Relaxed structures from a DFT study of the ligand transfer F* + TiCl4 → Cl* + TiFCl3, which hands Cl to the added Al atom (originally bonded to 5 F) on α-AlF3(01-12) with one added AlF3 unit

They can include metastable forms and reference structures, such as a clean host or a free molecule. Learned potentials proposed many of the starting structures, and made any amorphous part.

A slab (Al49Cl4F147Ti), relaxed in r2SCAN+rVV10 with the first 56 atoms held:
201
Lattice="13.872 0 0 0.5614 13.8607 0 0 0 27.5" pbc="T T F"
F 6.68 0.451 6
F 13.616 0.451 6.001
F 3.353 3.916 6
F 10.285 3.914 6.001
F 6.958 7.379 6.001
F 13.898 7.383 6
F 3.633 10.847 6
F 10.57 10.849 6
F 1.965 0.369 7.363
F 8.901 0.369 7.363
F 3.991 1.794 7.396
F 10.927 1.794 7.397
F 5.574 3.834 7.363
F 12.509 3.834 7.362
F 0.663 5.26 7.395
F 7.6 5.259 7.396
F 2.246 7.3 7.363
F 9.181 7.299 7.362
F 4.272 8.725 7.396
F 11.207 8.725 7.395
F 5.854 10.765 7.363
F 12.791 10.765 7.363
F 0.944 12.19 7.396
F 7.88 12.19 7.396
Al 0.153 0.141 7.579
Al 7.089 0.141 7.579
Al 3.762 3.606 7.579
Al 10.697 3.606 7.58
Al 0.434 7.072 7.579
Al 7.37 7.071 7.579
Al 4.042 10.536 7.579
Al 10.978 10.537 7.579
Al 3.605 0.18 7.966
Al 10.541 0.18 7.967
Al 0.277 3.646 7.966
Al 7.214 3.645 7.967
Al 3.886 7.111 7.966
Al 10.822 7.111 7.965
Al 0.559 10.576 7.966
Al 7.494 10.576 7.966
F 6.93 1.913 8.076
F 13.866 1.913 8.076
F 2.002 3.298 8.083
F 8.938 3.297 8.086
F 3.603 5.378 8.076
F 10.539 5.378 8.075
F 5.611 6.763 8.085
F 12.546 6.763 8.082
F 7.211 8.843 8.075
F 14.147 8.843 8.077
F 2.283 10.227 8.084
F 9.219 10.228 8.083
F 3.883 12.308 8.076
F 10.819 12.308 8.077
F 5.891 13.693 8.084
F 12.827 13.693 8.084
F 11.036 3.353 9.427
F 0.812 6.847 9.406
F 7.744 6.791 9.417
F 4.401 10.266 9.448
F 11.361 10.27 9.422
F 4.092 3.35 9.453
F 8.029 13.748 9.457
F 1.079 13.784 9.456
F 3.301 0.619 9.601
F 10.25 0.602 9.625
F 6.951 4.046 9.629
F 13.872 4.021 9.607
F 3.559 7.527 9.614
F 10.497 7.541 9.61
F 7.165 11.013 9.601
F 14.137 10.954 9.628
F 7.875 8.931 10.845
F 5.485 0.591 10.891
F 12.402 0.619 10.932
F 4.263 5.468 10.877
F 11.194 5.495 10.896
F 5.721 7.513 10.862
F 12.652 7.595 10.888
F 9.346 10.997 10.853
F 4.565 12.38 10.868
F 11.512 12.414 10.889
F 7.644 1.999 10.97
F 9.069 4.087 10.979
F 0.95 8.938 10.967
F 2.415 10.979 10.954
F 0.679 2.029 11.084
F 2.115 4.062 11.06
Al 0.533 7.218 11.129
Al 7.466 7.194 11.127
Al 11.099 10.682 11.136
Al 0.278 0.258 11.216
Al 7.226 0.263 11.214
Al 3.897 3.728 11.206
Al 10.806 3.742 11.157
Al 4.166 10.651 11.199
Al 3.756 0.26 11.293
Al 0.366 3.782 11.341
Al 4.005 7.188 11.346
Al 10.94 7.23 11.342
Al 7.631 10.662 11.3
Al 10.69 0.285 11.371
Al 7.352 3.731 11.391
F 13.933 5.548 11.43
Al 0.694 10.669 11.387
F 12.503 3.378 11.515
F 3.5 2.013 11.625
F 10.403 2.046 11.635
F 5.625 3.364 11.567
F 7.08 5.502 11.618
F 2.245 6.857 11.599
F 9.184 6.894 11.608
F 3.767 8.945 11.624
F 10.674 8.991 11.614
F 5.898 10.32 11.61
F 12.803 10.337 11.628
F 7.39 12.406 11.634
F 14.296 12.405 11.581
F 2.576 13.776 11.576
F 9.51 13.781 11.628
F 3.811 4.201 12.935
F 10.679 4.208 12.942
F 14.093 7.496 12.928
F 7.138 7.663 12.867
F 10.78 11.158 12.879
F 13.864 0.507 12.964
F 6.952 0.652 12.991
F 8.063 10.324 13.009
F 3.928 11.058 12.968
F 4.772 13.776 12.965
F 11.069 0.007 13.096
F 7.693 3.506 13.129
F 0.385 3.935 13.103
F 4.396 6.928 13.065
F 11.316 6.969 13.063
F 1.054 10.42 13.119
F 2.164 0.701 14.197
F 4.327 2.072 14.282
F 11.229 2.171 14.405
F 2.335 7.515 14.366
F 9.273 7.607 14.364
F 4.547 9.03 14.438
F 11.468 9.1 14.402
F 6.054 11.042 14.407
F 8.145 12.463 14.399
F 9.074 0.618 14.463
F 2.21 3.423 14.492
F 7.859 5.603 14.471
Al 7.535 7.32 14.512
Al 11.21 10.84 14.522
F 12.945 11.056 14.459
Al 10.905 3.886 14.63
F 5.713 4.099 14.636
Al 0.607 7.333 14.606
F 1.285 12.526 14.582
Al 0.429 0.41 14.713
Al 3.877 0.375 14.663
Al 7.34 0.361 14.723
F 13.897 2.146 14.673
Al 3.968 3.805 14.69
Al 7.8 10.727 14.749
Al 4.293 10.77 14.703
Al 10.844 0.414 14.929
Al 0.518 3.816 14.89
Al 4.105 7.29 14.891
Al 11.021 7.365 14.88
Al 7.47 3.847 14.992
F 0.867 5.599 15.013
Al 0.839 10.798 14.972
F 4.059 12.522 15.027
F 5.598 0.025 15.085
F 9.284 3.521 15.126
F 12.611 4.147 15.127
F 3.727 5.518 15.091
F 10.677 5.578 15.092
F 5.92 6.996 15.114
F 12.81 7.044 15.104
F 7.423 8.986 15.115
F 2.613 10.44 15.13
F 9.563 10.468 15.079
F 12.609 0.072 15.152
F 7.142 2.063 15.152
F 0.496 8.975 15.161
F 11.051 12.458 15.174
F 3.475 0.874 16.327
F 1.06 0.839 16.388
F 3.586 3.285 16.407
F 10.569 0.879 16.508
F 3.767 7.696 16.473
F 10.702 7.782 16.462
F 7.571 11.088 16.456
F 1.023 3.39 16.574
F 7.338 4.266 16.598
F 0.507 11.115 16.572
Al 2.285 2.096 16.954
Cl 4.863 10.712 17.129
Cl 8.163 13.749 17.137
Ti 6.626 12.107 17.859
F 2.349 2.022 18.582
Cl 5.309 13.535 18.811
Cl 7.532 11.123 19.535

A slab (Al49Cl4F147Ti), relaxed in r2SCAN+rVV10 with the first 56 atoms held:
201
Lattice="13.872 0 0 0.5614 13.8607 0 0 0 27.5" pbc="T T F"
F 6.68 0.451 6
F 13.616 0.451 6.001
F 3.353 3.916 6
F 10.285 3.914 6.001
F 6.958 7.379 6.001
F 13.898 7.383 6
F 3.633 10.847 6
F 10.57 10.849 6
F 1.965 0.369 7.363
F 8.901 0.369 7.363
F 3.991 1.794 7.396
F 10.927 1.794 7.397
F 5.574 3.834 7.363
F 12.509 3.834 7.362
F 0.663 5.26 7.395
F 7.6 5.259 7.396
F 2.246 7.3 7.363
F 9.181 7.299 7.362
F 4.272 8.725 7.396
F 11.207 8.725 7.395
F 5.854 10.765 7.363
F 12.791 10.765 7.363
F 0.944 12.19 7.396
F 7.88 12.19 7.396
Al 0.153 0.141 7.579
Al 7.089 0.141 7.579
Al 3.762 3.606 7.579
Al 10.697 3.606 7.58
Al 0.434 7.072 7.579
Al 7.37 7.071 7.579
Al 4.042 10.536 7.579
Al 10.978 10.537 7.579
Al 3.605 0.18 7.966
Al 10.541 0.18 7.967
Al 0.277 3.646 7.966
Al 7.214 3.645 7.967
Al 3.886 7.111 7.966
Al 10.822 7.111 7.965
Al 0.559 10.576 7.966
Al 7.494 10.576 7.966
F 6.93 1.913 8.076
F 13.866 1.913 8.076
F 2.002 3.298 8.083
F 8.938 3.297 8.086
F 3.603 5.378 8.076
F 10.539 5.378 8.075
F 5.611 6.763 8.085
F 12.546 6.763 8.082
F 7.211 8.843 8.075
F 14.147 8.843 8.077
F 2.283 10.227 8.084
F 9.219 10.228 8.083
F 3.883 12.308 8.076
F 10.819 12.308 8.077
F 5.891 13.693 8.084
F 12.827 13.693 8.084
F 4.096 3.336 9.45
F 11.033 3.357 9.428
F 7.75 6.801 9.424
F 0.799 6.866 9.436
F 4.403 10.262 9.448
F 11.349 10.278 9.428
F 8.041 13.735 9.424
F 1.08 13.788 9.452
F 3.29 0.607 9.606
F 10.245 0.608 9.623
F 13.871 4.015 9.605
F 6.948 4.065 9.625
F 3.553 7.539 9.602
F 10.52 7.537 9.619
F 14.121 10.94 9.621
F 7.178 10.993 9.617
F 5.47 0.586 10.844
F 4.272 5.454 10.849
F 12.398 0.632 10.939
F 7.644 2.011 10.91
F 11.201 5.498 10.907
F 5.728 7.511 10.851
F 7.877 8.939 10.894
F 2.411 10.97 10.922
F 9.333 11.003 10.878
F 4.558 12.375 10.88
F 11.493 12.424 10.891
F 9.07 4.096 10.982
F 12.665 7.595 10.953
F 0.945 8.931 11.033
Al 7.217 0.272 11.142
F 0.685 2.019 11.072
F 2.123 4.048 11.053
Al 7.476 7.199 11.138
Al 11.085 10.687 11.144
Al 0.276 0.261 11.214
Al 3.901 3.717 11.199
Al 10.809 3.749 11.159
Al 0.54 7.202 11.198
Al 4.156 10.645 11.199
Al 3.753 0.249 11.307
Al 0.368 3.769 11.334
Al 4.011 7.178 11.302
Al 10.683 0.294 11.369
Al 7.355 3.737 11.382
F 13.938 5.523 11.433
Al 10.948 7.234 11.362
Al 0.681 10.679 11.36
Al 7.625 10.671 11.356
F 12.502 3.367 11.511
F 14.278 12.419 11.537
F 3.512 2.003 11.637
F 10.391 2.054 11.635
F 5.631 3.357 11.564
F 7.081 5.503 11.627
F 2.271 6.836 11.594
F 9.19 6.89 11.616
F 3.773 8.929 11.626
F 10.669 8.994 11.619
F 5.884 10.327 11.621
F 12.792 10.351 11.624
F 7.378 12.436 11.621
F 2.576 13.771 11.589
F 9.488 13.806 11.622
F 6.884 0.738 12.887
F 3.824 4.192 12.934
F 10.679 4.214 12.943
F 7.134 7.653 12.882
F 10.759 11.166 12.88
F 13.88 0.493 12.973
F 4.423 6.865 13.012
F 0.3 7.376 13.015
F 3.898 11.05 12.971
F 4.785 13.759 12.991
F 11.059 0.019 13.093
F 7.691 3.491 13.129
F 0.4 3.873 13.088
F 11.321 6.981 13.085
F 8.008 10.392 13.083
F 1.063 10.535 13.073
F 2.187 0.669 14.238
F 4.34 2.039 14.299
F 9.046 0.647 14.416
F 11.224 2.18 14.4
F 2.386 7.53 14.422
F 9.289 7.614 14.368
F 4.511 8.974 14.383
F 11.473 9.127 14.432
F 5.998 11.001 14.445
F 12.902 11.148 14.414
F 8.134 12.537 14.419
Al 7.309 0.41 14.531
F 2.226 3.385 14.484
F 7.856 5.611 14.5
Al 7.561 7.343 14.527
Al 11.17 10.862 14.53
Al 10.912 3.9 14.631
F 5.72 4.071 14.63
F 1.286 12.535 14.632
Al 3.903 0.334 14.715
Al 0.432 0.411 14.73
F 13.895 2.134 14.689
Al 3.974 3.768 14.683
Al 4.26 10.731 14.701
Al 4.142 7.236 14.756
Al 0.638 7.329 14.772
Al 10.832 0.427 14.919
Al 0.529 3.8 14.877
Al 11.039 7.381 14.903
F 0.384 9.051 14.896
Al 0.777 10.815 14.891
Al 7.751 10.784 14.92
Al 7.481 3.845 14.998
F 0.894 5.546 14.952
F 5.659 0.065 15.124
F 9.285 3.529 15.126
F 12.62 4.143 15.115
F 3.75 5.509 15.094
F 10.678 5.582 15.105
F 5.913 6.984 15.091
F 12.805 7.025 15.149
F 2.556 10.385 15.073
F 9.548 10.491 15.099
F 4.083 12.481 15.094
F 12.598 0.085 15.163
F 7.174 2.031 15.187
F 7.417 8.973 15.165
F 11.014 12.493 15.169
F 1.068 0.836 16.409
F 3.5 0.854 16.376
F 3.6 3.278 16.404
F 3.881 7.655 16.448
F 10.504 0.906 16.483
F 10.701 7.792 16.482
F 0.488 11.008 16.525
F 7.506 11.216 16.511
F 1.042 3.385 16.565
F 7.308 4.238 16.606
Al 2.297 2.089 16.967
Cl 4.599 10.327 17.097
Cl 1.147 7.525 17.218
Ti 3.048 8.745 17.896
F 2.346 2.06 18.596
Cl 1.931 10.184 19.049
Cl 4.02 7.63 19.455
